Relaxed surfaces of ScAl19As20 (P-4)

Miller indices refer to the conventional cell with roughly a = 12.8 Å, c = 5.7 Å. A slab's termination, or an adsorbate's site, needn't be the most stable one. Unless it was free, the lattice is the bulk crystal's, which may come from another functional.

A (121) slab with H added as an adsorbate (38 Al, 40 As, 1 H and 2 Sc atoms, net moment 0.7 μB), relaxed in RPBE with the first 40 atoms held:
81
Lattice="14.1919 0 0 4.7297 16.725 0 0 0 21.1903" pbc="T T F"
As 8.21 9.238 6.065
As 15.136 9.325 6.122
As 10.469 12.668 6.114
As 12.83 16.011 6.145
As 5.718 16.073 6.136
As 3.371 2.647 6.17
As 10.454 2.634 6.154
As 5.733 5.971 6.195
As 12.816 5.968 6.156
As 17.563 12.676 6.154
Al 3.157 0.29 6.838
Al 10.244 0.278 6.834
Al 12.605 3.617 6.835
Al 7.909 6.935 6.831
Al 14.96 6.971 6.829
Al 3.081 10.315 6.823
Al 10.284 10.305 6.802
Al 5.506 13.722 6.822
Al 12.611 13.652 6.824
Al 5.525 3.614 6.865
As 2.34 5.841 8.349
As 11.83 9.173 8.341
Al 14.186 10.028 8.348
As 14.207 12.536 8.331
Al 9.485 13.408 8.317
Al 16.552 13.393 8.345
Al 11.841 16.723 8.348
Al 14.189 0.005 8.359
As 7.11 2.494 8.378
As 14.183 2.508 8.356
Al 2.349 3.346 8.364
Al 9.466 3.344 8.359
As 9.473 5.85 8.379
Al 4.704 6.66 8.394
Al 11.828 6.674 8.365
As 4.605 9.154 8.351
Sc 7.095 10.034 8.355
As 7.098 12.674 8.357
As 9.478 15.91 8.359
As 16.557 15.895 8.353
H 6.066 10.708 10.08
As 3.566 2.503 10.411
As 10.674 2.49 10.398
As 5.946 5.837 10.437
As 13.014 5.857 10.423
As 15.376 9.199 10.4
As 3.561 12.528 10.408
As 10.66 12.516 10.366
As 5.923 15.891 10.43
As 13.034 15.869 10.398
Al 5.961 3.323 10.506
Al 13.049 3.329 10.495
Al 15.402 6.673 10.488
As 8.482 9.05 10.464
Al 3.59 9.983 10.508
Al 10.773 9.991 10.499
Al 13.04 13.329 10.455
Al 5.964 13.359 10.49
Al 8.314 16.704 10.487
Al 15.416 16.696 10.488
Al 8.371 6.592 10.556
Al 6.616 10.213 11.599
Al 6.809 0.338 11.943
Al 1.996 3.599 11.945
Al 4.353 6.935 11.948
Al 16.194 13.643 11.936
Al 13.825 0.28 11.951
Al 9.164 3.594 11.977
Al 11.469 6.961 11.986
Al 13.851 10.287 11.965
Sc 9.42 13.472 12.478
As 7.033 12.47 12.558
As 14.042 12.652 12.647
As 9.416 16.079 12.633
As 14.043 2.623 12.679
As 7.002 2.654 12.688
As 2.21 5.943 12.657
As 9.371 5.905 12.748
As 4.589 9.251 12.672
As 11.732 9.314 12.717
As 16.418 15.99 12.667

A (121) slab (38 Al, 40 As and 2 Sc atoms), relaxed in RPBE with the first 40 atoms held:
80
Lattice="14.1919 0 0 4.7297 16.725 0 0 0 21.1903" pbc="T T F"
As 8.21 9.238 6.065
As 15.136 9.325 6.122
As 10.469 12.668 6.114
As 12.83 16.011 6.145
As 5.718 16.073 6.136
As 3.371 2.647 6.17
As 10.454 2.634 6.154
As 5.733 5.971 6.195
As 12.816 5.968 6.156
As 17.563 12.676 6.154
Al 3.157 0.29 6.838
Al 10.244 0.278 6.834
Al 12.605 3.617 6.835
Al 7.909 6.935 6.831
Al 14.96 6.971 6.829
Al 3.081 10.315 6.823
Al 10.284 10.305 6.802
Al 5.506 13.722 6.822
Al 12.611 13.652 6.824
Al 5.525 3.614 6.865
As 2.34 5.841 8.349
As 11.83 9.173 8.341
Al 14.186 10.028 8.348
As 14.207 12.536 8.331
Al 9.485 13.408 8.317
Al 16.552 13.393 8.345
Al 11.841 16.723 8.348
Al 14.189 0.005 8.359
As 7.11 2.494 8.378
As 14.183 2.508 8.356
Al 2.349 3.346 8.364
Al 9.466 3.344 8.359
As 9.473 5.85 8.379
Al 4.704 6.66 8.394
Al 11.828 6.674 8.365
As 4.605 9.154 8.351
Sc 7.095 10.034 8.355
As 7.098 12.674 8.357
As 9.478 15.91 8.359
As 16.557 15.895 8.353
As 10.668 2.487 10.401
As 3.566 2.598 10.406
As 13.016 5.833 10.418
As 5.936 5.851 10.438
As 15.35 9.174 10.409
As 10.673 12.516 10.389
As 17.65 12.492 10.394
As 5.965 15.859 10.421
As 13.011 15.882 10.412
Al 3.607 0.132 10.509
Al 5.985 3.341 10.513
Al 13.04 3.312 10.495
Al 8.332 6.653 10.537
Al 15.391 6.655 10.487
As 8.323 9.159 10.548
Al 3.531 9.966 10.508
Al 10.696 10.01 10.483
Al 5.787 13.303 10.525
Al 13.031 13.352 10.453
Al 15.396 16.695 10.489
Sc 8.709 13.896 11.421
Al 6.727 0.317 11.945
Al 13.843 0.234 11.957
Al 1.975 3.606 11.977
Al 9.143 3.606 11.96
Al 4.335 6.912 11.965
Al 11.474 6.962 11.961
Al 6.663 10.265 12.003
Al 13.814 10.295 11.96
Al 16.146 13.633 11.96
As 6.999 2.645 12.684
As 14.04 2.585 12.673
As 9.359 5.934 12.702
As 2.187 5.95 12.679
As 4.525 9.251 12.684
As 11.685 9.31 12.679
As 6.79 12.593 12.679
As 14.005 12.652 12.658
As 16.421 15.981 12.659
As 9.325 16.14 12.664
